Relaxed structures from a DFT study of the reaction HfCl4 → HfCl3* + Cl* (dissociative adsorption) on bare Ge(100), with buckled dimers (p(2×2))

They can include metastable forms and reference structures, such as a clean host or a free molecule. Learned potentials proposed many of the starting structures, and made any amorphous part.

A slab (Ge56H16), relaxed in r2SCAN+rVV10 with the first 32 atoms held:
72
Lattice="11.3135 0 0 0 11.3135 0 0 0 27.5" pbc="T T F"
H 3.683 0.842 6.007
H 9.322 0.855 6
H 4.815 1.974 6.007
H 10.459 1.992 6
H 0.855 3.665 6
H 6.498 3.683 6.007
H 1.992 4.802 6
H 7.63 4.815 6.007
H 3.665 6.511 6
H 9.34 6.498 6.007
H 4.802 7.649 6
H 10.472 7.63 6.007
H 0.842 9.34 6.007
H 6.511 9.322 6
H 1.974 10.472 6.007
H 7.649 10.459 6
Ge 2.828 0 6.938
Ge 8.485 0 6.938
Ge 0 2.828 6.938
Ge 5.657 2.828 6.938
Ge 2.828 5.657 6.938
Ge 8.485 5.657 6.938
Ge 0 8.485 6.938
Ge 5.657 8.485 6.938
Ge 1.414 1.414 8.352
Ge 7.071 1.414 8.352
Ge 4.243 4.243 8.352
Ge 9.899 4.243 8.352
Ge 1.414 7.071 8.352
Ge 7.071 7.071 8.352
Ge 4.243 9.899 8.352
Ge 9.899 9.899 8.352
Ge 11.306 0.007 9.76
Ge 8.532 2.781 9.759
Ge 2.781 2.876 9.758
Ge 0.007 5.65 9.761
Ge 5.649 5.664 9.761
Ge 2.875 8.438 9.759
Ge 8.438 8.532 9.759
Ge 5.664 11.306 9.761
Ge 4.215 1.438 11.078
Ge 7.094 4.215 11.079
Ge 9.873 7.096 11.078
Ge 1.438 9.873 11.078
Ge 9.923 1.391 11.263
Ge 1.392 4.266 11.263
Ge 4.266 7.049 11.263
Ge 7.048 9.923 11.263
Ge 2.826 -0.001 12.465
Ge 5.655 2.825 12.466
Ge 8.483 5.656 12.464
Ge 11.312 8.485 12.466
Ge 8.486 0 12.721
Ge 0.001 2.829 12.72
Ge 2.829 5.658 12.72
Ge 5.657 8.487 12.721
Ge 1.567 1.446 14.058
Ge 7.105 1.567 14.059
Ge 4.212 4.091 14.057
Ge 9.75 4.215 14.055
Ge 7.224 7.104 14.057
Ge 1.449 7.226 14.058
Ge 9.87 9.749 14.058
Ge 4.092 9.872 14.056
Ge 4.965 0.698 14.841
Ge 6.353 4.963 14.837
Ge 10.622 6.354 14.839
Ge 0.697 10.62 14.841
Ge 3.271 2.388 15.669
Ge 8.046 3.274 15.667
Ge 8.928 8.044 15.67
Ge 2.389 8.931 15.669

A slab (Cl4Ge56H16Hf), relaxed in r2SCAN+rVV10 with the first 32 atoms held:
77
Lattice="11.3135 0 0 0 11.3135 0 0 0 27.5" pbc="T T F"
H 3.683 0.842 6.007
H 9.322 0.855 6
H 4.815 1.974 6.007
H 10.459 1.992 6
H 0.855 3.665 6
H 6.498 3.683 6.007
H 1.992 4.802 6
H 7.63 4.815 6.007
H 3.665 6.511 6
H 9.34 6.498 6.007
H 4.802 7.649 6
H 10.472 7.63 6.007
H 0.842 9.34 6.007
H 6.511 9.322 6
H 1.974 10.472 6.007
H 7.649 10.459 6
Ge 2.828 0 6.938
Ge 8.485 0 6.938
Ge 0 2.828 6.938
Ge 5.657 2.828 6.938
Ge 2.828 5.657 6.938
Ge 8.485 5.657 6.938
Ge 0 8.485 6.938
Ge 5.657 8.485 6.938
Ge 1.414 1.414 8.352
Ge 7.071 1.414 8.352
Ge 4.243 4.243 8.352
Ge 9.899 4.243 8.352
Ge 1.414 7.071 8.352
Ge 7.071 7.071 8.352
Ge 4.243 9.899 8.352
Ge 9.899 9.899 8.352
Ge 5.621 5.678 9.748
Ge 8.529 2.782 9.756
Ge 2.795 2.872 9.757
Ge 0.01 5.651 9.762
Ge 2.863 8.446 9.769
Ge 8.443 8.537 9.753
Ge 0.003 11.304 9.768
Ge 5.67 11.307 9.761
Ge 7.066 4.231 11.036
Ge 4.227 1.435 11.087
Ge 9.896 7.126 11.073
Ge 1.434 9.862 11.126
Ge 9.923 1.377 11.251
Ge 1.412 4.266 11.254
Ge 4.248 7.051 11.275
Ge 7.051 9.917 11.261
Ge 8.451 5.68 12.368
Ge 2.841 0.011 12.486
Ge 5.687 2.828 12.46
Ge 0.023 8.448 12.537
Ge 0.032 2.801 12.678
Ge 5.653 8.487 12.719
Ge 8.519 11.275 12.721
Ge 2.815 5.66 12.753
Ge 9.789 4.298 13.834
Ge 7.087 1.499 14.028
Ge 7.261 7.123 14.026
Ge 1.565 1.43 14.071
Ge 4.197 4.051 14.055
Ge 1.417 7.18 14.148
Ge 9.865 9.71 14.107
Ge 4.09 9.858 14.079
Ge 6.287 5.041 14.813
Ge 4.95 0.679 14.894
Ge 0.683 10.611 14.875
Ge 10.626 6.223 15.078
Ge 8.068 3.363 15.32
Ge 3.252 2.385 15.705
Ge 8.892 8.025 15.742
Ge 2.389 8.925 15.708
Cl 10.784 4.939 17.161
Cl 11.285 1.515 17.546
Hf 9.349 2.814 17.706
Cl 7.83 1.035 17.813
Cl 8.825 3.819 19.719

A slab (Cl4Ge56H16Hf), relaxed in r2SCAN+rVV10 with the first 32 atoms held:
77
Lattice="11.3135 0 0 0 11.3135 0 0 0 27.5" pbc="T T F"
H 3.683 0.842 6.007
H 9.322 0.855 6
H 4.815 1.974 6.007
H 10.459 1.992 6
H 0.855 3.665 6
H 6.498 3.683 6.007
H 1.992 4.802 6
H 7.63 4.815 6.007
H 3.665 6.511 6
H 9.34 6.498 6.007
H 4.802 7.649 6
H 10.472 7.63 6.007
H 0.842 9.34 6.007
H 6.511 9.322 6
H 1.974 10.472 6.007
H 7.649 10.459 6
Ge 2.828 0 6.938
Ge 8.485 0 6.938
Ge 0 2.828 6.938
Ge 5.657 2.828 6.938
Ge 2.828 5.657 6.938
Ge 8.485 5.657 6.938
Ge 0 8.485 6.938
Ge 5.657 8.485 6.938
Ge 1.414 1.414 8.352
Ge 7.071 1.414 8.352
Ge 4.243 4.243 8.352
Ge 9.899 4.243 8.352
Ge 1.414 7.071 8.352
Ge 7.071 7.071 8.352
Ge 4.243 9.899 8.352
Ge 9.899 9.899 8.352
Ge 11.308 0.01 9.763
Ge 8.538 2.785 9.756
Ge 2.784 2.871 9.757
Ge 5.645 5.668 9.758
Ge 11.31 5.654 9.764
Ge 2.87 8.454 9.761
Ge 8.444 8.524 9.764
Ge 5.673 11.283 9.752
Ge 4.219 1.406 11.05
Ge 7.103 4.226 11.064
Ge 9.861 7.088 11.104
Ge 1.433 9.883 11.098
Ge 9.927 1.395 11.264
Ge 1.385 4.265 11.252
Ge 4.268 7.071 11.255
Ge 7.054 9.91 11.272
Ge 5.672 2.787 12.389
Ge 2.821 0.027 12.487
Ge 8.442 5.671 12.493
Ge 0.003 8.482 12.481
Ge 11.294 2.857 12.726
Ge 2.813 5.683 12.682
Ge 5.661 8.482 12.747
Ge 8.495 11.31 12.717
Ge 4.278 4.113 13.871
Ge 7.136 1.596 14.034
Ge 1.524 1.457 14.078
Ge 9.716 4.23 14.053
Ge 7.205 7.089 14.116
Ge 1.443 7.222 14.068
Ge 9.871 9.746 14.073
Ge 4.08 9.876 14.069
Ge 5.038 0.671 14.836
Ge 10.617 6.347 14.862
Ge 0.694 10.611 14.88
Ge 6.281 4.962 14.987
Ge 3.366 2.438 15.439
Ge 8.063 3.253 15.707
Ge 8.928 8.051 15.706
Ge 2.394 8.919 15.694
Cl 0.835 4.198 16.934
Cl 5.027 5.144 17.253
Hf 2.969 3.955 17.885
Cl 3.195 2.026 19.119
Cl 2.668 5.546 19.564

A slab (Cl4Ge56H16Hf), relaxed in r2SCAN+rVV10 with the first 32 atoms held:
77
Lattice="11.3135 0 0 0 11.3135 0 0 0 27.5" pbc="T T F"
H 3.683 0.842 6.007
H 9.322 0.855 6
H 4.815 1.974 6.007
H 10.459 1.992 6
H 0.855 3.665 6
H 6.498 3.683 6.007
H 1.992 4.802 6
H 7.63 4.815 6.007
H 3.665 6.511 6
H 9.34 6.498 6.007
H 4.802 7.649 6
H 10.472 7.63 6.007
H 0.842 9.34 6.007
H 6.511 9.322 6
H 1.974 10.472 6.007
H 7.649 10.459 6
Ge 2.828 0 6.938
Ge 8.485 0 6.938
Ge 0 2.828 6.938
Ge 5.657 2.828 6.938
Ge 2.828 5.657 6.938
Ge 8.485 5.657 6.938
Ge 0 8.485 6.938
Ge 5.657 8.485 6.938
Ge 1.414 1.414 8.352
Ge 7.071 1.414 8.352
Ge 4.243 4.243 8.352
Ge 9.899 4.243 8.352
Ge 1.414 7.071 8.352
Ge 7.071 7.071 8.352
Ge 4.243 9.899 8.352
Ge 9.899 9.899 8.352
Ge 8.529 2.784 9.757
Ge 2.797 2.871 9.761
Ge 0.011 5.645 9.759
Ge 5.627 5.672 9.753
Ge 2.868 8.444 9.765
Ge 8.442 8.538 9.756
Ge 5.668 11.308 9.763
Ge 11.312 11.308 9.765
Ge 4.224 1.43 11.096
Ge 7.063 4.217 11.052
Ge 9.882 7.103 11.065
Ge 1.428 9.858 11.107
Ge 9.924 1.385 11.252
Ge 1.414 4.268 11.256
Ge 4.255 7.054 11.272
Ge 7.053 9.927 11.265
Ge 8.445 5.67 12.391
Ge 2.823 0.001 12.481
Ge 5.681 2.817 12.485
Ge 0.012 8.439 12.499
Ge 0.029 2.811 12.683
Ge 2.826 5.662 12.748
Ge 5.655 8.494 12.719
Ge 8.517 11.293 12.726
Ge 9.775 4.279 13.873
Ge 7.255 7.136 14.036
Ge 1.567 1.442 14.071
Ge 7.117 1.525 14.076
Ge 4.219 4.078 14.067
Ge 1.434 7.205 14.121
Ge 9.888 9.717 14.059
Ge 4.093 9.875 14.07
Ge 6.328 5.036 14.833
Ge 4.96 0.697 14.881
Ge 0.694 10.617 14.861
Ge 10.622 6.281 14.995
Ge 8.097 3.366 15.435
Ge 3.262 2.396 15.696
Ge 8.911 8.062 15.711
Ge 2.397 8.933 15.704
Cl 9.884 0.852 16.971
Cl 10.778 5.022 17.271
Hf 9.568 2.981 17.907
Cl 7.587 3.196 19.064
Cl 11.084 2.723 19.661

A slab (Cl4Ge56H16Hf), relaxed in r2SCAN+rVV10 with the first 32 atoms held:
77
Lattice="11.3135 0 0 0 11.3135 0 0 0 27.5" pbc="T T F"
H 3.683 0.842 6.007
H 9.322 0.855 6
H 4.815 1.974 6.007
H 10.459 1.992 6
H 0.855 3.665 6
H 6.498 3.683 6.007
H 1.992 4.802 6
H 7.63 4.815 6.007
H 3.665 6.511 6
H 9.34 6.498 6.007
H 4.802 7.648 6
H 10.472 7.63 6.007
H 0.842 9.34 6.007
H 6.511 9.322 6
H 1.974 10.472 6.007
H 7.648 10.459 6
Ge 2.828 0 6.938
Ge 8.485 0 6.938
Ge 0 2.828 6.938
Ge 5.657 2.828 6.938
Ge 2.828 5.657 6.938
Ge 8.485 5.657 6.938
Ge 0 8.485 6.938
Ge 5.657 8.485 6.938
Ge 1.414 1.414 8.352
Ge 7.071 1.414 8.352
Ge 4.243 4.243 8.352
Ge 9.899 4.243 8.352
Ge 1.414 7.071 8.352
Ge 7.071 7.071 8.352
Ge 4.243 9.899 8.352
Ge 9.899 9.899 8.352
Ge 11.309 0.003 9.764
Ge 8.521 2.792 9.763
Ge 2.787 2.871 9.752
Ge 0.01 5.65 9.755
Ge 5.644 5.669 9.764
Ge 2.873 8.44 9.766
Ge 8.443 8.527 9.753
Ge 5.664 11.303 9.755
Ge 4.215 1.427 11.071
Ge 7.082 4.225 11.092
Ge 9.881 7.095 11.074
Ge 1.438 9.873 11.098
Ge 1.404 4.271 11.247
Ge 7.045 9.911 11.249
Ge 9.917 1.395 11.252
Ge 4.264 7.053 11.276
Ge 2.827 0.01 12.48
Ge 5.612 2.84 12.453
Ge 8.462 5.698 12.452
Ge 11.3 8.485 12.482
Ge 0.027 2.816 12.69
Ge 2.823 5.653 12.729
Ge 5.662 8.497 12.733
Ge 8.495 11.289 12.695
Ge 7.044 1.499 13.98
Ge 9.84 4.297 13.97
Ge 1.568 1.456 14.074
Ge 4.194 4.069 14.055
Ge 7.241 7.123 14.059
Ge 1.463 7.24 14.072
Ge 9.863 9.752 14.079
Ge 4.092 9.881 14.073
Ge 4.921 0.71 14.893
Ge 10.631 6.422 14.879
Ge 0.69 10.631 14.852
Ge 6.23 5.083 14.983
Ge 7.989 3.362 15.265
Ge 3.238 2.424 15.718
Ge 8.897 8.075 15.714
Ge 2.391 8.944 15.685
Cl 6.115 5.155 17.367
Cl 9.292 1.397 17.818
Hf 7.713 3.111 17.966
Cl 5.844 1.884 18.598
Cl 8.778 4.527 19.459

A slab (Cl4Ge56H16Hf), relaxed in r2SCAN+rVV10 with the first 32 atoms held:
77
Lattice="11.3135 0 0 0 11.3135 0 0 0 27.5" pbc="T T F"
H 3.683 0.842 6.007
H 9.322 0.855 6
H 4.815 1.974 6.007
H 10.459 1.992 6
H 0.855 3.665 6
H 6.498 3.683 6.007
H 1.992 4.802 6
H 7.63 4.815 6.007
H 3.665 6.511 6
H 9.34 6.498 6.007
H 4.802 7.649 6
H 10.472 7.63 6.007
H 0.842 9.34 6.007
H 6.511 9.322 6
H 1.974 10.472 6.007
H 7.649 10.459 6
Ge 2.828 0 6.938
Ge 8.485 0 6.938
Ge 0 2.828 6.938
Ge 5.657 2.828 6.938
Ge 2.828 5.657 6.938
Ge 8.485 5.657 6.938
Ge 0 8.485 6.938
Ge 5.657 8.485 6.938
Ge 1.414 1.414 8.352
Ge 7.071 1.414 8.352
Ge 4.243 4.243 8.352
Ge 9.899 4.243 8.352
Ge 1.414 7.071 8.352
Ge 7.071 7.071 8.352
Ge 4.243 9.899 8.352
Ge 9.899 9.899 8.352
Ge 0.001 0.011 9.761
Ge 8.529 2.792 9.755
Ge 2.785 2.867 9.757
Ge 5.641 5.675 9.758
Ge 11.311 5.654 9.762
Ge 2.871 8.452 9.767
Ge 8.444 8.518 9.759
Ge 5.668 11.288 9.76
Ge 4.224 1.424 11.069
Ge 7.108 4.247 11.068
Ge 9.874 7.095 11.1
Ge 1.449 9.901 11.103
Ge 1.393 4.27 11.247
Ge 9.923 1.396 11.253
Ge 4.254 7.055 11.267
Ge 7.037 9.884 11.266
Ge 5.665 2.833 12.392
Ge 2.834 0.04 12.516
Ge 8.444 5.698 12.489
Ge 0.005 8.504 12.464
Ge 0.001 2.838 12.712
Ge 2.81 5.656 12.71
Ge 8.509 11.275 12.679
Ge 5.662 8.448 12.761
Ge 7.025 1.464 13.943
Ge 4.317 4.141 13.936
Ge 9.81 4.3 14.023
Ge 1.426 7.235 14.04
Ge 1.525 1.462 14.11
Ge 7.176 7.016 14.128
Ge 9.857 9.732 14.071
Ge 4.053 9.805 14.086
Ge 4.934 0.62 14.822
Ge 10.603 6.428 14.889
Ge 0.674 10.61 14.879
Ge 7.837 3.407 15.211
Ge 6.069 5.182 15.391
Ge 3.36 2.404 15.516
Ge 8.864 8.067 15.713
Ge 2.35 8.894 15.704
Cl 1.753 5.056 16.835
Cl 8.474 2.723 17.188
Hf 4.083 4.733 17.205
Cl 4.424 6.831 18.15
Cl 4.792 3.33 18.883

A slab (Cl4Ge56H16Hf), relaxed in r2SCAN+rVV10 with the first 32 atoms held:
77
Lattice="11.3135 0 0 0 11.3135 0 0 0 27.5" pbc="T T F"
H 3.683 0.842 6.007
H 9.322 0.855 6
H 4.815 1.974 6.007
H 10.459 1.992 6
H 0.855 3.665 6
H 6.498 3.683 6.007
H 1.992 4.802 6
H 7.63 4.815 6.007
H 3.665 6.511 6
H 9.34 6.498 6.007
H 4.802 7.649 6
H 10.472 7.63 6.007
H 0.842 9.34 6.007
H 6.511 9.322 6
H 1.974 10.472 6.007
H 7.649 10.459 6
Ge 2.828 0 6.938
Ge 8.485 0 6.938
Ge 0 2.828 6.938
Ge 5.657 2.828 6.938
Ge 2.828 5.657 6.938
Ge 8.485 5.657 6.938
Ge 0 8.485 6.938
Ge 5.657 8.485 6.938
Ge 1.414 1.414 8.352
Ge 7.071 1.414 8.352
Ge 4.243 4.243 8.352
Ge 9.899 4.243 8.352
Ge 1.414 7.071 8.352
Ge 7.071 7.071 8.352
Ge 4.243 9.899 8.352
Ge 9.899 9.899 8.352
Ge 11.304 0.013 9.755
Ge 8.526 2.786 9.756
Ge 2.784 2.874 9.765
Ge 0.016 5.642 9.761
Ge 5.644 5.665 9.756
Ge 2.87 8.444 9.757
Ge 8.45 8.52 9.76
Ge 5.66 11.311 9.765
Ge 4.216 1.442 11.098
Ge 7.083 4.219 11.073
Ge 9.886 7.082 11.083
Ge 1.432 9.884 11.071
Ge 9.927 1.403 11.256
Ge 1.397 4.262 11.277
Ge 4.255 7.044 11.257
Ge 7.054 9.915 11.251
Ge 8.513 5.608 12.441
Ge 0.044 8.457 12.444
Ge 5.666 2.832 12.485
Ge 2.823 11.302 12.475
Ge 8.473 0.017 12.699
Ge 11.307 2.829 12.736
Ge 2.831 5.664 12.739
Ge 5.642 8.494 12.7
Ge 7.165 7.018 13.97
Ge 9.96 9.822 13.973
Ge 1.577 1.454 14.074
Ge 7.112 1.569 14.074
Ge 4.209 4.087 14.084
Ge 9.733 4.221 14.054
Ge 1.436 7.237 14.057
Ge 4.09 9.868 14.064
Ge 4.971 0.691 14.848
Ge 6.364 4.897 14.888
Ge 0.773 10.615 14.882
Ge 10.818 6.151 15.137
Ge 9.058 7.937 15.265
Ge 3.275 2.383 15.695
Ge 8.094 3.237 15.706
Ge 2.425 8.885 15.697
Cl 11.239 5.705 17.258
Cl 6.463 10.033 17.334
Hf 8.079 8.412 17.681
Cl 7.196 6.371 18.293
Cl 9.828 9.185 18.95

A slab (Cl4Ge56H16Hf), relaxed in r2SCAN+rVV10 with the first 32 atoms held:
77
Lattice="11.3135 0 0 0 11.3135 0 0 0 27.5" pbc="T T F"
H 3.683 0.842 6.007
H 9.322 0.855 6
H 4.815 1.974 6.007
H 10.459 1.992 6
H 0.855 3.665 6
H 6.498 3.683 6.007
H 1.992 4.802 6
H 7.63 4.815 6.007
H 3.665 6.511 6
H 9.34 6.498 6.007
H 4.802 7.649 6
H 10.472 7.63 6.007
H 0.842 9.34 6.007
H 6.511 9.322 6
H 1.974 10.472 6.007
H 7.649 10.459 6
Ge 2.828 0 6.938
Ge 8.485 0 6.938
Ge 0 2.828 6.938
Ge 5.657 2.828 6.938
Ge 2.828 5.657 6.938
Ge 8.485 5.657 6.938
Ge 0 8.485 6.938
Ge 5.657 8.485 6.938
Ge 1.414 1.414 8.352
Ge 7.071 1.414 8.352
Ge 4.243 4.243 8.352
Ge 9.899 4.243 8.352
Ge 1.414 7.071 8.352
Ge 7.071 7.071 8.352
Ge 4.243 9.899 8.352
Ge 9.899 9.899 8.352
Ge 11.304 0.014 9.757
Ge 8.525 2.787 9.758
Ge 2.785 2.872 9.766
Ge 0.016 5.641 9.756
Ge 5.643 5.665 9.758
Ge 2.87 8.445 9.758
Ge 8.447 8.524 9.759
Ge 5.659 11.311 9.764
Ge 4.217 1.438 11.1
Ge 7.081 4.218 11.076
Ge 9.886 7.083 11.071
Ge 1.437 9.888 11.073
Ge 9.925 1.401 11.26
Ge 1.395 4.262 11.274
Ge 4.257 7.047 11.261
Ge 7.051 9.919 11.254
Ge 8.51 5.62 12.433
Ge 0.037 8.459 12.43
Ge 5.664 2.826 12.487
Ge 2.826 11.306 12.484
Ge 8.474 0.013 12.708
Ge 11.306 2.832 12.735
Ge 2.826 5.665 12.735
Ge 5.644 8.499 12.709
Ge 9.729 4.233 14.041
Ge 7.176 7.024 13.977
Ge 1.426 7.244 14.039
Ge 9.948 9.792 13.971
Ge 1.567 1.453 14.076
Ge 7.11 1.565 14.087
Ge 4.203 4.088 14.076
Ge 4.09 9.867 14.081
Ge 4.965 0.694 14.863
Ge 6.359 4.902 14.867
Ge 0.753 10.612 14.866
Ge 10.833 6.141 15.144
Ge 9.048 7.922 15.322
Ge 3.269 2.387 15.69
Ge 8.088 3.258 15.691
Ge 2.401 8.887 15.689
Cl 0.07 5.59 17.197
Cl 5.799 8.646 17.481
Cl 8.624 11.218 17.501
Hf 8.082 8.975 17.574
Cl 9.082 7.864 19.307

A slab (Cl4Ge56H16Hf), relaxed in r2SCAN+rVV10 with the first 32 atoms held:
77
Lattice="11.3135 0 0 0 11.3135 0 0 0 27.5" pbc="T T F"
H 3.683 0.842 6.007
H 9.322 0.855 6
H 4.815 1.974 6.007
H 10.459 1.992 6
H 0.855 3.665 6
H 6.498 3.683 6.007
H 1.992 4.802 6
H 7.63 4.815 6.007
H 3.665 6.511 6
H 9.34 6.498 6.007
H 4.802 7.648 6
H 10.472 7.63 6.007
H 0.842 9.34 6.007
H 6.511 9.322 6
H 1.974 10.472 6.007
H 7.648 10.459 6
Ge 2.828 0 6.938
Ge 8.485 0 6.938
Ge 0 2.828 6.938
Ge 5.657 2.828 6.938
Ge 2.828 5.657 6.938
Ge 8.485 5.657 6.938
Ge 0 8.485 6.938
Ge 5.657 8.485 6.938
Ge 1.414 1.414 8.352
Ge 7.071 1.414 8.352
Ge 4.243 4.243 8.352
Ge 9.899 4.243 8.352
Ge 1.414 7.071 8.352
Ge 7.071 7.071 8.352
Ge 4.243 9.899 8.352
Ge 9.899 9.899 8.352
Ge 11.305 0.009 9.754
Ge 8.522 2.789 9.756
Ge 2.787 2.869 9.763
Ge 0.015 5.645 9.761
Ge 5.642 5.672 9.75
Ge 2.864 8.445 9.764
Ge 8.453 8.519 9.764
Ge 5.669 11.307 9.759
Ge 4.233 1.439 11.085
Ge 7.087 4.238 11.066
Ge 9.898 7.092 11.093
Ge 1.432 9.892 11.087
Ge 9.922 1.396 11.247
Ge 1.396 4.259 11.27
Ge 4.26 7.045 11.259
Ge 7.053 9.912 11.255
Ge 8.517 5.618 12.441
Ge 2.846 0.003 12.463
Ge 5.667 2.848 12.462
Ge 0.053 8.451 12.477
Ge 8.464 0.022 12.701
Ge 11.301 2.82 12.717
Ge 2.827 5.664 12.73
Ge 5.637 8.5 12.715
Ge 1.579 1.427 14.007
Ge 7.082 1.574 14.049
Ge 9.728 4.204 14.032
Ge 7.145 6.99 13.984
Ge 9.903 9.761 13.989
Ge 4.175 4.062 14.073
Ge 1.451 7.231 14.071
Ge 4.07 9.857 14.082
Ge 4.944 0.691 14.837
Ge 6.337 4.856 14.878
Ge 0.704 10.643 14.986
Ge 10.848 6.102 15.12
Ge 9.001 7.803 15.374
Ge 3.227 2.359 15.683
Ge 8.087 3.219 15.681
Ge 2.414 8.867 15.742
Hf 9.381 9.868 16.966
Cl 11.118 0.261 17.158
Cl 0.058 5.551 17.183
Cl 7.308 10.844 17.171
Cl 9.799 8.72 18.903
